Relaxed crystal structures

LuUCN (P4/mmm), relaxed in r2SCAN:
{"group": "P4/mmm", "cell": {"a": 3.452, "c": 4.857}, "sites": [["Lu", "1a", 0, 0, 0], ["U", "1d", 0.5, 0.5, 0.5], ["C", "1b", 0, 0, 0.5], ["N", "1c", 0.5, 0.5, 0]]}

VWCN (Pmm2), relaxed in r2SCAN:
{"group": "Pmm2", "cell": {"a": 2.842, "b": 2.75, "c": 4.883}, "sites": [["V", "1a", 0, 0, 0], ["W", "1c", 0.5, 0, 0.5027], ["C", "1b", 0, 0.5, 0.3264], ["N", "1d", 0.5, 0.5, 0.8404]]}

TaWCN (Pmm2), relaxed in r2SCAN:
{"group": "Pmm2", "cell": {"a": 2.926, "b": 2.858, "c": 20.277}, "sites": [["Ta", "1a", 0, 0, 0], ["Ta", "1c", 0.5, 0, 0.1258], ["Ta", "1a", 0, 0, 0.2515], ["Ta", "1c", 0.5, 0, 0.3777], ["W", "1a", 0, 0, 0.5033], ["W", "1c", 0.5, 0, 0.6277], ["W", "1a", 0, 0, 0.752], ["W", "1c", 0.5, 0, 0.8754], ["N", "1b", 0, 0.5, 0.083], ["N", "1d", 0.5, 0.5, 0.2088], ["N", "1b", 0, 0.5, 0.3345], ["C", "1d", 0.5, 0.5, 0.4621], ["C", "1b", 0, 0.5, 0.5867], ["C", "1d", 0.5, 0.5, 0.7109], ["C", "1b", 0, 0.5, 0.8349], ["N", "1d", 0.5, 0.5, 0.9584]]}
